Relaxed structures from a DFT study of the Ga vacancy at the As core of the 90° Shockley partial in GaAs (F-43m)

They can include metastable forms and reference structures, such as a clean host or a free molecule. Learned potentials proposed many of the starting structures, and made any amorphous part.

The defect in the dipole's cell (As288Ga287, charge -3), relaxed in r2SCAN:
575
Lattice="19.6274 -19.6999 0.0151 21.968 19.6999 -0.0305 0 0 16.0337" pbc="T T T"
As 20.423 -16.822 0.024
Ga 22.712 -15.996 0.019
As 15.679 -13.522 0.015
As 22.617 -13.538 0.013
Ga 17.995 -12.707 0.014
As 10.987 -10.22 0.015
As 17.97 -10.242 0.012
As 24.875 -10.238 0.002
Ga 20.288 -9.429 0.009
As 20.329 -6.969 0.011
As 27.202 -6.998 0
Ga 29.513 -6.212 0.01
Ga 8.594 -6.106 0.015
Ga 15.708 -6.126 0.004
Ga 22.648 -6.145 0.007
As 29.569 -3.77 0.024
As 15.838 -3.671 0
As 22.778 -3.685 0.008
As 8.499 -3.649 0.018
Ga 3.806 -2.862 0.02
Ga 18.201 -2.859 0.009
Ga 25.107 -2.854 0.002
As 18.551 -0.416 0.01
As 25.628 -0.424 -0.005
Ga 20.883 0.42 0.007
As 21.157 2.873 0.003
As 28.283 2.858 0.002
As 35.439 2.853 0.032
As 14.362 3.004 -0.007
Ga 23.496 3.702 0.006
Ga 37.742 3.711 -0.004
Ga 16.646 3.755 0.001
As 16.713 6.189 -0.001
As 23.595 6.161 -0.001
As 30.617 6.155 0.001
Ga 19.01 6.993 -0.004
Ga 25.932 6.969 0.005
Ga 32.953 6.991 0.001
As 19.025 9.438 -0.006
As 25.953 9.437 -0.006
Ga 14.44 10.177 -0.011
Ga 21.324 10.265 -0.009
Ga 28.277 10.272 -0.003
As 14.421 12.6 0.001
As 21.281 12.719 -0.012
As 28.244 12.738 -0.013
Ga 23.583 13.544 -0.013
As 23.473 15.999 -0.015
Ga 18.849 16.805 -0.025
As 3.452 -0.412 0.096
Ga 1.112 0.419 0.051
Ga 7.903 0.402 0.063
Ga 30.71 3.679 0.138
Ga 31.901 -3.049 0.151
Ga 13.889 0.622 0.275
As 32.379 -0.664 0.788
Ga 11.645 0.613 1.306
As 34.68 -0.638 1.799
Ga 12.179 -6.038 1.946
As 12.242 -3.555 1.855
As 10.97 2.935 1.898
Ga 8.699 7.011 1.947
As 16.964 -16.816 2.027
Ga 19.264 -15.99 2.028
As 19.158 -13.535 2.02
As 26.041 -13.506 1.993
Ga 14.484 -12.704 2.019
Ga 21.462 -12.719 2.016
As 21.43 -10.265 2.012
As 28.299 -10.262 1.99
As 14.481 -10.226 2.011
Ga 30.607 -9.505 2
Ga 9.82 -9.374 2.027
Ga 16.809 -9.412 2.018
Ga 23.731 -9.442 2.011
As 30.597 -7.087 2.01
As 23.756 -6.996 2.011
As 9.829 -6.88 2.016
As 16.85 -6.946 2.023
Ga 32.913 -6.398 2.048
Ga 26.061 -6.202 2.005
Ga 19.186 -6.139 2.017
As 26.121 -3.761 2.008
As 5.022 -3.664 2.032
As 19.32 -3.681 2.024
Ga 35.112 -3.057 1.983
Ga 28.421 -3.037 2.036
Ga 14.687 -2.8 1.984
Ga 21.663 -2.85 2.014
As 22.014 -0.406 2.003
Ga 17.509 0.415 2.037
Ga 24.395 0.418 1.976
Ga 39.239 0.426 2.009
As 31.833 2.668 2.024
As 4.232 2.874 2.009
As 17.725 2.873 2.006
As 24.664 2.871 1.993
Ga 27.052 3.644 2.01
Ga 20.032 3.7 2.008
Ga 34.079 3.654 1.996
Ga 6.486 3.755 1.967
Ga 13.214 3.824 1.97
As 27.11 6.13 1.995
As 34.139 6.146 1.991
As 13.272 6.241 2
As 20.135 6.156 2.002
Ga 15.578 6.989 2.006
Ga 22.448 6.984 2.003
Ga 29.455 6.967 2.02
As 15.58 9.421 2.012
As 22.477 9.444 1.998
As 29.463 9.455 2
Ga 17.871 10.243 1.999
Ga 24.794 10.27 1.999
As 17.829 12.686 1.995
As 24.761 12.733 1.996
Ga 20.11 13.529 1.992
Ga 27.078 13.575 2
As 19.997 15.981 1.986
Ga 22.274 16.82 1.986
As 21.94 19.276 2.003
As 32.908 -4.009 2.099
Ga 7.342 -2.786 2.069
As 28.9 -0.639 2.119
As 15.216 -0.391 2.064
Ga 4.646 0.426 2.081
As 7.03 -0.332 2.212
As 31.236 -0.487 2.996
As 11.757 -0.353 3.639
Ga 31.656 -2.888 3.863
Ga 11.191 -2.741 3.917
As 38.028 -0.43 3.946
Ga 9.857 3.804 3.928
As 9.846 6.234 3.943
As 20.428 -16.823 4.03
Ga 22.718 -15.994 4.03
As 15.663 -13.546 4.018
As 22.613 -13.542 4.02
Ga 17.981 -12.723 4.023
Ga 24.904 -12.717 4.013
As 17.966 -10.259 4.018
As 24.865 -10.271 4.013
As 10.983 -10.245 4.025
Ga 27.162 -9.464 4.001
Ga 13.302 -9.377 4.008
Ga 20.284 -9.44 4.018
As 20.329 -6.981 4.016
As 27.167 -7.033 4.01
As 13.324 -6.885 3.986
Ga 29.475 -6.289 4.022
Ga 15.681 -6.101 4.025
Ga 22.644 -6.149 4.017
Ga 8.673 -5.992 4.029
As 29.468 -3.88 4.034
As 36.221 -3.773 4.024
As 22.772 -3.695 4.015
As 15.781 -3.634 4.035
As 8.698 -3.483 4.036
Ga 3.775 -2.873 4.024
Ga 25.095 -2.867 4.027
Ga 18.167 -2.844 4.023
As 3.431 -0.418 4.029
As 25.439 -0.426 4.001
Ga 1.104 0.418 4.015
Ga 20.888 0.419 4.028
Ga 35.605 0.39 3.984
As 28.215 2.815 4.003
As 14.29 2.875 3.959
As 21.17 2.872 4.006
As 35.377 2.854 3.968
As 7.573 3.001 3.995
Ga 30.667 3.589 3.962
Ga 16.588 3.687 4.004
Ga 23.512 3.694 4.002
Ga 37.704 3.684 3.99
As 16.686 6.142 4.009
As 30.607 6.097 4.019
As 23.611 6.16 3.999
Ga 12.137 7.021 4.002
Ga 18.988 6.965 4.006
Ga 25.949 6.977 3.995
Ga 32.937 6.956 3.997
As 12.128 9.443 4.005
As 19.011 9.417 4.002
As 25.977 9.454 3.997
Ga 14.439 10.198 4.032
Ga 21.311 10.253 4.001
Ga 28.307 10.308 4.003
As 21.266 12.708 3.998
As 28.306 12.795 3.998
Ga 16.676 13.488 4.003
Ga 23.567 13.534 3.996
As 23.448 15.989 3.993
Ga 18.827 16.824 3.982
As 18.533 -0.402 4.08
Ga 14.058 0.401 4.052
Ga 27.797 0.365 4.091
As 14.414 12.617 4.058
Ga 8.069 0.612 4.299
Ga 10.308 0.604 5.333
As 10.943 2.927 5.91
As 16.936 -16.828 6.024
Ga 19.244 -16.002 6.029
As 19.151 -13.542 6.028
As 26.042 -13.501 6.029
Ga 14.465 -12.734 6.018
Ga 21.458 -12.722 6.026
As 14.469 -10.251 6.006
As 21.431 -10.263 6.023
As 28.31 -10.255 6.002
Ga 30.612 -9.468 6.024
Ga 9.818 -9.388 6.028
Ga 16.799 -9.434 6.018
Ga 23.733 -9.431 6.014
As 16.847 -6.969 6.014
As 23.769 -6.98 6.019
As 30.599 -7.046 6.033
As 9.827 -6.893 6.03
Ga 19.182 -6.155 6.018
Ga 26.077 -6.162 6.014
Ga 32.854 -6.156 6.006
Ga 12.173 -6.044 6.011
As 4.994 -3.694 6.019
As 19.315 -3.699 6.014
As 26.185 -3.718 6.023
As 32.769 -3.712 5.96
As 12.229 -3.556 6.01
Ga 21.654 -2.865 6.016
Ga 28.481 -2.855 6.018
Ga 35.032 -2.883 5.98
Ga 7.3 -2.804 6.018
As 29.046 -0.486 5.976
As 34.559 -0.484 5.97
As 21.998 -0.42 6.02
Ga 24.33 0.42 6.003
Ga 39.199 0.408 5.96
As 31.797 2.734 6.017
As 4.228 2.88 6.021
As 17.705 2.867 6.013
As 24.651 2.871 6.005
Ga 34.139 3.591 6.006
Ga 13.236 3.718 5.973
Ga 20.028 3.685 6.007
Ga 27.031 3.673 5.984
Ga 6.493 3.759 6.024
As 20.133 6.146 6.008
As 27.097 6.146 6.003
As 34.117 6.096 5.997
As 13.26 6.166 5.99
Ga 8.707 7.01 5.964
Ga 15.559 6.964 6.016
Ga 22.449 6.971 6.003
Ga 29.447 6.956 6.011
As 15.575 9.403 6.03
As 22.474 9.432 6.003
As 29.462 9.446 6.009
Ga 17.867 10.234 6.006
Ga 24.791 10.254 6
As 17.824 12.678 6.005
As 24.75 12.716 5.997
Ga 20.103 13.535 5.998
Ga 27.064 13.551 5.996
As 19.989 15.99 5.991
Ga 22.268 16.828 5.995
As 21.945 19.286 5.983
Ga 14.643 -2.775 6.062
As 6.744 -0.395 6.103
Ga 4.46 0.416 6.065
Ga 17.335 0.422 6.077
As 14.938 -0.326 6.202
Ga 31.882 0.175 6.177
As 10.198 -0.38 7.644
Ga 10.813 -2.768 7.917
Ga 35.784 0.331 7.936
Ga 27.806 0.363 7.889
Ga 9.874 3.778 7.928
As 20.418 -16.825 8.034
Ga 22.708 -15.996 8.033
As 15.657 -13.547 8.026
As 22.617 -13.538 8.028
Ga 17.976 -12.721 8.031
Ga 24.899 -12.676 8.02
As 10.975 -10.264 8.033
As 17.958 -10.256 8.027
As 24.876 -10.234 8.019
Ga 13.304 -9.422 8.013
Ga 20.278 -9.438 8.026
Ga 27.179 -9.428 8.005
As 20.319 -6.979 8.027
As 27.199 -6.987 8.016
As 13.35 -6.943 7.992
Ga 22.637 -6.152 8.022
Ga 29.5 -6.18 8.028
Ga 8.594 -6.11 8.034
Ga 15.699 -6.139 8.02
As 36.174 -3.762 7.983
As 8.5 -3.652 8.037
As 15.832 -3.682 8.017
As 22.76 -3.698 8.025
As 29.56 -3.743 8.024
Ga 3.798 -2.861 8.034
Ga 18.194 -2.868 8.023
Ga 25.081 -2.862 8.01
As 18.544 -0.424 8.023
As 25.428 -0.422 8.002
As 38.142 -0.434 7.985
Ga 1.083 0.413 8.05
Ga 20.871 0.418 8.009
As 28.158 2.819 7.999
As 35.392 2.798 8.002
As 7.63 2.885 8.004
As 21.16 2.868 8.015
As 14.367 3.003 8.01
Ga 30.573 3.563 8.013
Ga 23.501 3.693 8.009
Ga 37.696 3.685 8.003
Ga 16.652 3.752 8.02
As 30.595 6.077 8.019
As 9.843 6.212 7.962
As 16.718 6.187 8.019
As 23.598 6.154 8.012
Ga 32.929 6.931 8.002
Ga 12.142 6.992 7.99
Ga 19.014 6.993 8.013
Ga 25.934 6.963 8.01
As 12.133 9.421 7.997
As 19.025 9.44 8.012
As 25.955 9.431 8.01
Ga 14.415 10.262 8.006
Ga 21.324 10.265 8.007
Ga 28.281 10.258 8.014
As 14.365 12.708 8.009
As 21.274 12.72 8.002
As 28.246 12.727 8.007
Ga 16.656 13.505 7.992
Ga 23.577 13.544 8.002
As 23.464 16 7.997
Ga 18.801 16.813 7.985
Ga 31.852 -2.929 8.107
As 3.433 -0.411 8.104
Ga 7.906 0.404 8.081
Ga 13.897 0.621 8.293
As 32.382 -0.578 8.495
Ga 11.65 0.614 9.323
As 12.241 -3.562 9.872
As 34.679 -0.543 9.928
As 10.974 2.936 9.913
As 16.954 -16.824 10.028
Ga 19.256 -15.994 10.035
As 19.157 -13.537 10.031
As 26.045 -13.502 10.007
Ga 14.453 -12.757 10.033
Ga 21.462 -12.718 10.029
As 14.459 -10.266 10.026
As 21.434 -10.261 10.027
As 28.308 -10.251 10.003
Ga 30.617 -9.489 10.012
Ga 9.818 -9.393 10.039
Ga 16.791 -9.436 10.034
Ga 23.736 -9.43 10.026
As 30.61 -7.068 10.012
As 16.836 -6.965 10.039
As 23.767 -6.98 10.025
As 9.827 -6.894 10.031
Ga 19.174 -6.152 10.033
Ga 26.074 -6.166 10.018
Ga 12.176 -6.047 9.961
As 5.019 -3.664 10.042
As 19.305 -3.692 10.042
As 26.169 -3.716 10.015
Ga 21.646 -2.861 10.029
Ga 28.476 -2.913 10.02
Ga 35.106 -2.936 10.022
Ga 14.687 -2.804 10.001
As 28.739 -0.462 9.986
As 21.951 -0.412 10.033
Ga 24.298 0.422 9.998
Ga 39.226 0.414 10.002
As 4.233 2.876 10.021
As 17.732 2.866 10.023
As 24.64 2.869 10.021
Ga 34.132 3.535 10.017
Ga 20.041 3.693 10.026
Ga 27.022 3.66 10.017
Ga 6.487 3.757 9.981
Ga 13.218 3.826 9.986
As 27.095 6.134 10.02
As 34.092 6.056 10.008
As 13.274 6.243 10.014
As 20.141 6.15 10.017
Ga 29.45 6.929 10.032
Ga 8.703 7.019 9.962
Ga 15.575 7.006 10.011
Ga 22.454 6.978 10.019
As 15.571 9.445 10.007
As 22.479 9.44 10.013
As 29.465 9.428 10.02
Ga 17.866 10.256 10.011
Ga 24.795 10.264 10.014
As 17.815 12.702 10.002
As 24.76 12.729 10.009
Ga 20.101 13.534 10.002
Ga 27.076 13.574 10.012
As 19.981 15.984 9.988
Ga 22.261 16.819 9.995
As 21.932 19.274 10.012
Ga 32.889 -6.245 10.083
As 32.856 -3.827 10.144
Ga 7.339 -2.785 10.082
As 15.222 -0.395 10.084
Ga 4.637 0.427 10.088
Ga 17.518 0.409 10.059
As 31.696 2.73 10.088
As 7.024 -0.332 10.224
Ga 31.059 0.305 10.327
As 11.759 -0.354 11.654
Ga 11.191 -2.742 11.931
Ga 35.756 0.398 11.933
Ga 9.858 3.805 11.942
As 20.426 -16.823 12.039
Ga 22.717 -15.996 12.042
As 15.672 -13.541 12.034
As 22.613 -13.543 12.034
Ga 17.989 -12.718 12.035
Ga 24.904 -12.719 12.026
As 10.98 -10.26 12.04
As 17.968 -10.256 12.033
As 24.864 -10.273 12.026
Ga 27.161 -9.471 12.013
Ga 13.3 -9.386 12.022
Ga 20.286 -9.438 12.031
As 20.328 -6.981 12.032
As 27.161 -7.04 12.021
As 13.322 -6.893 12.001
Ga 29.472 -6.318 12.016
Ga 22.642 -6.15 12.028
Ga 15.679 -6.106 12.041
Ga 8.671 -5.993 12.04
As 29.465 -3.908 12.01
As 36.23 -3.755 12.03
As 22.767 -3.697 12.031
As 8.697 -3.483 12.048
Ga 3.774 -2.873 12.033
Ga 25.089 -2.875 12.021
Ga 18.165 -2.846 12.045
As 3.431 -0.418 12.04
As 25.354 -0.424 12.029
As 38.131 -0.427 12.014
Ga 1.106 0.419 12.023
Ga 27.663 0.39 11.966
As 28.161 2.82 12.049
As 35.42 2.85 12.019
As 14.291 2.874 11.974
As 21.17 2.871 12.035
As 7.572 3.002 12.01
Ga 16.589 3.687 12.014
Ga 23.511 3.695 12.034
Ga 37.738 3.695 12.002
As 16.686 6.142 12.01
As 9.847 6.236 11.957
As 23.608 6.16 12.025
Ga 32.944 6.936 12.018
Ga 12.139 7.022 12.015
Ga 18.989 6.963 12.016
Ga 25.945 6.976 12.026
As 12.131 9.446 12.016
As 19.012 9.416 12.008
As 25.976 9.453 12.018
Ga 14.439 10.211 12.028
Ga 21.311 10.252 12.013
Ga 28.305 10.308 12.013
As 14.417 12.636 12.045
As 21.267 12.708 12.005
As 28.304 12.795 12.009
Ga 16.682 13.502 12.021
Ga 23.568 13.534 12.007
As 23.447 15.989 11.999
Ga 18.849 16.822 12.005
As 15.78 -3.638 12.053
As 18.532 -0.404 12.113
Ga 14.06 0.401 12.068
Ga 20.887 0.419 12.077
Ga 30.592 3.582 12.096
As 30.602 6.086 12.066
Ga 31.688 -3.028 12.165
Ga 8.066 0.612 12.31
As 31.168 -0.633 12.72
Ga 10.306 0.603 13.345
As 28.901 -0.631 13.819
As 10.941 2.926 13.924
As 16.958 -16.817 14.047
Ga 19.262 -15.995 14.046
As 19.159 -13.536 14.042
As 26.04 -13.503 14.044
Ga 14.502 -12.701 14.039
Ga 21.464 -12.721 14.041
As 21.43 -10.264 14.038
As 28.308 -10.261 14.016
As 14.484 -10.227 14.024
Ga 30.613 -9.482 14.038
Ga 9.82 -9.379 14.039
Ga 16.813 -9.419 14.035
Ga 23.732 -9.44 14.03
As 30.605 -7.059 14.04
As 16.856 -6.957 14.031
As 23.759 -6.991 14.033
As 9.827 -6.887 14.042
Ga 26.066 -6.199 14.03
Ga 19.19 -6.147 14.035
Ga 12.174 -6.041 14.024
As 26.143 -3.755 14.034
As 4.993 -3.691 14.03
As 19.324 -3.691 14.034
As 12.229 -3.553 14.025
Ga 28.453 -3.034 14.016
Ga 21.664 -2.858 14.038
Ga 35.077 -2.93 14.023
Ga 7.3 -2.804 14.031
As 34.772 -0.464 14.004
Ga 39.279 0.427 14
As 4.225 2.879 14.036
As 17.701 2.871 14.03
As 24.657 2.877 14.048
Ga 13.234 3.717 13.988
Ga 20.024 3.689 14.029
Ga 6.49 3.757 14.039
As 20.129 6.149 14.024
As 27.099 6.145 14.039
As 13.259 6.164 14.005
As 34.153 6.156 14.03
Ga 8.706 7.003 13.979
Ga 15.562 6.952 14.018
Ga 22.445 6.976 14.024
Ga 29.439 6.983 14.042
As 15.582 9.387 14.02
As 22.471 9.436 14.018
As 29.459 9.465 14.022
Ga 17.873 10.223 14.015
Ga 24.789 10.257 14.018
As 17.841 12.666 14.007
As 24.749 12.719 14.012
Ga 20.118 13.529 14.013
Ga 27.063 13.554 14.008
As 20.013 15.984 14.006
Ga 22.29 16.826 14.012
As 21.997 19.287 14.019
Ga 32.902 -6.286 14.065
As 32.866 -3.857 14.107
Ga 14.643 -2.773 14.079
As 6.743 -0.394 14.116
As 22.031 -0.415 14.068
Ga 4.459 0.415 14.08
Ga 17.332 0.425 14.101
Ga 24.379 0.425 14.083
As 31.913 2.854 14.141
Ga 27.034 3.668 14.057
Ga 34.254 3.681 14.052
As 14.935 -0.324 14.221
Ga 32.515 0.467 14.442
As 10.195 -0.379 15.658
Ga 10.812 -2.766 15.933
Ga 9.87 3.773 15.945
Ga 24.9 -12.68 16.037
Ga 13.319 -9.396 16.032
Ga 27.181 -9.439 16.021
As 13.359 -6.923 16.008
As 36.238 -3.799 15.997
As 38.203 -0.431 16.014
Ga 28.11 0.398 16.018
Ga 35.89 0.403 15.969
As 7.625 2.883 16.02
As 9.839 6.205 15.979
Ga 12.137 6.983 16.007
As 12.131 9.41 16.016
Ga 16.692 13.462 16.005
